Relaxed surfaces of Ge2Fe6Ga3Mn3 (Amm2)

Miller indices refer to the conventional cell with roughly a = 3.7 Å, b = 3.8 Å, c = 26.2 Å. A slab's termination, or an adsorbate's site, needn't be the most stable one. Unless it was free, the lattice is the bulk crystal's, which may come from another functional.

A (100) slab (12 Fe, 6 Ga, 4 Ge and 6 Mn atoms, net moment 34.8 μB), relaxed in RPBE with the first 14 atoms held:
28
Lattice="3.732 0 0 1.866 13.3096 0 0 0 19.8988" pbc="T T F"
Ge 3.732 0.095 5.821
Ga 3.732 7.188 5.817
Ga 1.866 9.259 5.831
Ga 3.732 11.371 5.84
Ge 3.732 3.639 5.865
Fe 1.866 1.932 5.993
Fe 1.866 5.331 6.019
Fe 1.866 0.045 7.763
Fe 3.732 1.818 7.763
Fe 1.866 3.614 7.763
Fe 3.732 5.422 7.763
Mn 1.866 7.275 7.763
Mn 3.732 9.294 7.763
Mn 1.866 11.458 7.763
Ge 3.732 0.073 9.594
Fe 1.866 1.838 9.624
Ge 3.732 3.604 9.572
Fe 1.866 5.412 9.623
Ga 3.732 7.237 9.64
Ga 1.866 9.311 9.647
Ga 3.732 11.292 9.628
Fe 1.866 0.089 11.367
Fe 3.732 5.328 11.386
Fe 3.732 1.826 11.466
Fe 1.866 3.581 11.467
Mn 1.866 7.284 11.545
Mn 1.866 11.421 11.568
Mn 3.732 9.329 11.673

A (100) slab with N added as an adsorbate (24 Fe, 12 Ga, 8 Ge, 12 Mn and 1 N atoms, net moment 68.2 μB), relaxed in RPBE with the first 28 atoms held:
57
Lattice="7.464 0 0 1.866 13.3096 0 0 0 19.8988" pbc="T T F"
Ge 3.732 0.095 5.821
Ge 7.464 0.095 5.821
Ga 3.732 7.188 5.817
Ga 7.464 7.188 5.817
Ga 1.866 9.259 5.831
Ga 5.598 9.259 5.831
Ga 3.732 11.371 5.84
Ga 7.464 11.371 5.84
Ge 3.732 3.639 5.865
Ge 7.464 3.639 5.865
Fe 1.866 1.932 5.993
Fe 5.598 1.932 5.993
Fe 1.866 5.331 6.019
Fe 5.598 5.331 6.019
Fe 1.866 0.045 7.763
Fe 5.598 0.045 7.763
Fe 3.732 1.818 7.763
Fe 7.464 1.818 7.763
Fe 1.866 3.614 7.763
Fe 5.598 3.614 7.763
Fe 3.732 5.422 7.763
Fe 7.464 5.422 7.763
Mn 1.866 7.275 7.763
Mn 5.598 7.275 7.763
Mn 3.732 9.294 7.763
Mn 7.464 9.294 7.763
Mn 1.866 11.458 7.763
Mn 5.598 11.458 7.763
Ge 3.728 0.079 9.592
Ge 7.468 0.082 9.59
Fe 5.597 1.845 9.624
Fe 1.867 1.855 9.629
Ge 3.748 3.612 9.594
Ge 7.449 3.609 9.597
Fe 1.866 5.417 9.591
Fe 5.599 5.42 9.634
Ga 3.747 7.252 9.637
Ga 7.451 7.253 9.637
Ga 1.866 9.299 9.628
Ga 3.727 11.296 9.624
Ga 7.467 11.289 9.635
Ga 5.595 9.32 9.688
Fe 5.592 0.078 11.344
Fe 1.87 0.104 11.369
Fe 3.731 5.369 11.365
Fe 7.464 5.37 11.364
Fe 3.741 1.836 11.476
Fe 7.454 1.825 11.479
Fe 1.864 3.555 11.466
Fe 5.599 3.623 11.512
Mn 1.862 7.299 11.488
Mn 5.602 7.292 11.578
Mn 5.578 11.414 11.573
Mn 1.884 11.457 11.561
Mn 3.629 9.314 11.696
Mn 7.567 9.326 11.697
N 1.866 5.435 11.898

A (100) slab with O added as an adsorbate (24 Fe, 12 Ga, 8 Ge, 12 Mn and 1 O atoms, net moment 69.8 μB), relaxed in RPBE with the first 28 atoms held:
57
Lattice="7.464 0 0 1.866 13.3096 0 0 0 19.8988" pbc="T T F"
Ge 3.732 0.095 5.821
Ge 7.464 0.095 5.821
Ga 3.732 7.188 5.817
Ga 7.464 7.188 5.817
Ga 1.866 9.259 5.831
Ga 5.598 9.259 5.831
Ga 3.732 11.371 5.84
Ga 7.464 11.371 5.84
Ge 3.732 3.639 5.865
Ge 7.464 3.639 5.865
Fe 1.866 1.932 5.993
Fe 5.598 1.932 5.993
Fe 1.866 5.331 6.019
Fe 5.598 5.331 6.019
Fe 1.866 0.045 7.763
Fe 5.598 0.045 7.763
Fe 3.732 1.818 7.763
Fe 7.464 1.818 7.763
Fe 1.866 3.614 7.763
Fe 5.598 3.614 7.763
Fe 3.732 5.422 7.763
Fe 7.464 5.422 7.763
Mn 1.866 7.275 7.763
Mn 5.598 7.275 7.763
Mn 3.732 9.294 7.763
Mn 7.464 9.294 7.763
Mn 1.866 11.458 7.763
Mn 5.598 11.458 7.763
Ga 1.867 9.278 9.527
Ge 3.735 0.085 9.592
Ge 7.46 0.073 9.616
Fe 1.864 1.846 9.617
Fe 5.6 1.844 9.607
Ge 3.736 3.605 9.564
Ge 7.46 3.609 9.569
Fe 1.864 5.395 9.602
Fe 5.602 5.422 9.624
Ga 3.724 11.297 9.637
Ga 7.469 11.3 9.629
Ga 3.734 7.234 9.655
Ga 7.462 7.241 9.669
Ga 5.595 9.318 9.762
Fe 1.899 0.092 11.367
Fe 5.565 0.154 11.397
Fe 3.789 5.297 11.386
Fe 7.403 5.317 11.4
Fe 7.496 1.83 11.47
Fe 3.697 1.857 11.462
Fe 5.609 3.533 11.467
Fe 1.855 3.627 11.459
Mn 1.842 11.534 11.529
Mn 1.888 7.122 11.553
Mn 5.57 7.317 11.606
Mn 5.619 11.446 11.553
Mn 7.698 9.349 11.685
Mn 3.498 9.391 11.696
O 1.855 9.959 12.608

A (100) slab with O added as an adsorbate (24 Fe, 12 Ga, 8 Ge, 12 Mn and 1 O atoms, net moment 68.6 μB), relaxed in RPBE with the first 28 atoms held:
57
Lattice="7.464 0 0 1.866 13.3096 0 0 0 19.8988" pbc="T T F"
Ge 3.732 0.095 5.821
Ge 7.464 0.095 5.821
Ga 3.732 7.188 5.817
Ga 7.464 7.188 5.817
Ga 1.866 9.259 5.831
Ga 5.598 9.259 5.831
Ga 3.732 11.371 5.84
Ga 7.464 11.371 5.84
Ge 3.732 3.639 5.865
Ge 7.464 3.639 5.865
Fe 1.866 1.932 5.993
Fe 5.598 1.932 5.993
Fe 1.866 5.331 6.019
Fe 5.598 5.331 6.019
Fe 1.866 0.045 7.763
Fe 5.598 0.045 7.763
Fe 3.732 1.818 7.763
Fe 7.464 1.818 7.763
Fe 1.866 3.614 7.763
Fe 5.598 3.614 7.763
Fe 3.732 5.422 7.763
Fe 7.464 5.422 7.763
Mn 1.866 7.275 7.763
Mn 5.598 7.275 7.763
Mn 3.732 9.294 7.763
Mn 7.464 9.294 7.763
Mn 1.866 11.458 7.763
Mn 5.598 11.458 7.763
Fe 1.867 5.402 9.476
Ge 3.727 0.078 9.588
Ge 7.468 0.075 9.588
Fe 1.865 1.872 9.639
Fe 5.598 1.856 9.622
Ge 3.737 3.634 9.599
Ge 7.459 3.634 9.601
Ga 7.467 7.206 9.649
Ga 1.864 9.265 9.638
Ga 3.726 11.273 9.633
Ga 7.469 11.274 9.635
Fe 5.598 5.407 9.685
Ga 3.729 7.206 9.651
Ga 5.598 9.297 9.679
Fe 1.868 0.083 11.349
Fe 5.594 0.087 11.341
Fe 3.726 1.836 11.46
Fe 7.467 1.828 11.465
Fe 1.864 3.613 11.491
Fe 5.598 3.604 11.494
Fe 3.708 5.357 11.482
Fe 7.486 5.359 11.48
Mn 1.863 7.217 11.548
Mn 5.601 7.28 11.542
Mn 1.873 11.427 11.559
Mn 5.591 11.399 11.567
Mn 3.644 9.263 11.68
Mn 7.553 9.269 11.685
O 1.865 5.414 12.362

A (100) slab with O added as an adsorbate (24 Fe, 12 Ga, 8 Ge, 12 Mn and 1 O atoms, net moment 69.5 μB), relaxed in RPBE with the first 28 atoms held:
57
Lattice="7.464 0 0 1.866 13.3096 0 0 0 19.8988" pbc="T T F"
Ge 3.732 0.095 5.821
Ge 7.464 0.095 5.821
Ga 3.732 7.188 5.817
Ga 7.464 7.188 5.817
Ga 1.866 9.259 5.831
Ga 5.598 9.259 5.831
Ga 3.732 11.371 5.84
Ga 7.464 11.371 5.84
Ge 3.732 3.639 5.865
Ge 7.464 3.639 5.865
Fe 1.866 1.932 5.993
Fe 5.598 1.932 5.993
Fe 1.866 5.331 6.019
Fe 5.598 5.331 6.019
Fe 1.866 0.045 7.763
Fe 5.598 0.045 7.763
Fe 3.732 1.818 7.763
Fe 7.464 1.818 7.763
Fe 1.866 3.614 7.763
Fe 5.598 3.614 7.763
Fe 3.732 5.422 7.763
Fe 7.464 5.422 7.763
Mn 1.866 7.275 7.763
Mn 5.598 7.275 7.763
Mn 3.732 9.294 7.763
Mn 7.464 9.294 7.763
Mn 1.866 11.458 7.763
Mn 5.598 11.458 7.763
Ga 3.73 11.328 9.506
Ge 3.735 0.06 9.628
Ge 7.46 0.062 9.623
Fe 5.594 1.829 9.635
Fe 1.87 1.863 9.579
Ge 3.741 3.615 9.581
Ge 7.456 3.603 9.566
Fe 1.872 5.404 9.623
Fe 5.597 5.407 9.612
Ga 7.462 7.215 9.613
Ga 3.735 7.222 9.657
Ga 1.892 9.308 9.669
Ga 5.571 9.304 9.658
Ga 7.464 11.284 9.75
Fe 1.853 0.25 11.348
Fe 5.612 0.044 11.4
Fe 7.529 5.28 11.4
Fe 3.666 5.353 11.438
Fe 3.81 1.831 11.484
Fe 7.386 1.862 11.478
Fe 1.887 3.521 11.469
Fe 5.578 3.671 11.458
Mn 1.768 7.269 11.542
Mn 5.702 7.177 11.567
Mn 7.431 9.3 11.619
Mn 2.214 11.328 11.678
Mn 5.264 11.359 11.66
Mn 3.776 8.977 11.751
O 3.753 10.632 12.656

A (100) slab (24 Fe, 12 Ga, 8 Ge and 12 Mn atoms, net moment 69.7 μB), relaxed in RPBE with the first 28 atoms held:
56
Lattice="7.464 0 0 1.866 13.3096 0 0 0 19.8988" pbc="T T F"
Ge 3.732 0.095 5.821
Ge 7.464 0.095 5.821
Ga 3.732 7.188 5.817
Ga 7.464 7.188 5.817
Ga 1.866 9.259 5.831
Ga 5.598 9.259 5.831
Ga 3.732 11.371 5.84
Ga 7.464 11.371 5.84
Ge 3.732 3.639 5.865
Ge 7.464 3.639 5.865
Fe 1.866 1.932 5.993
Fe 5.598 1.932 5.993
Fe 1.866 5.331 6.019
Fe 5.598 5.331 6.019
Fe 1.866 0.045 7.763
Fe 5.598 0.045 7.763
Fe 3.732 1.818 7.763
Fe 7.464 1.818 7.763
Fe 1.866 3.614 7.763
Fe 5.598 3.614 7.763
Fe 3.732 5.422 7.763
Fe 7.464 5.422 7.763
Mn 1.866 7.275 7.763
Mn 5.598 7.275 7.763
Mn 3.732 9.294 7.763
Mn 7.464 9.294 7.763
Mn 1.866 11.458 7.763
Mn 5.598 11.458 7.763
Ge 3.732 0.073 9.598
Ge 7.463 0.073 9.598
Fe 1.866 1.839 9.624
Fe 5.598 1.839 9.624
Ge 3.732 3.604 9.57
Ge 7.464 3.604 9.571
Fe 1.867 5.412 9.622
Fe 5.598 5.413 9.622
Ga 3.732 7.24 9.639
Ga 7.464 7.24 9.641
Ga 1.865 9.314 9.646
Ga 5.597 9.314 9.648
Ga 3.731 11.293 9.628
Ga 7.463 11.293 9.626
Fe 1.865 0.088 11.369
Fe 5.596 0.091 11.37
Fe 3.733 5.328 11.38
Fe 7.461 5.329 11.382
Fe 3.729 1.83 11.465
Fe 7.464 1.828 11.466
Fe 1.865 3.584 11.469
Fe 5.598 3.579 11.47
Mn 1.866 7.287 11.545
Mn 5.593 7.291 11.546
Mn 1.861 11.422 11.565
Mn 5.602 11.419 11.567
Mn 3.729 9.338 11.679
Mn 7.467 9.333 11.678
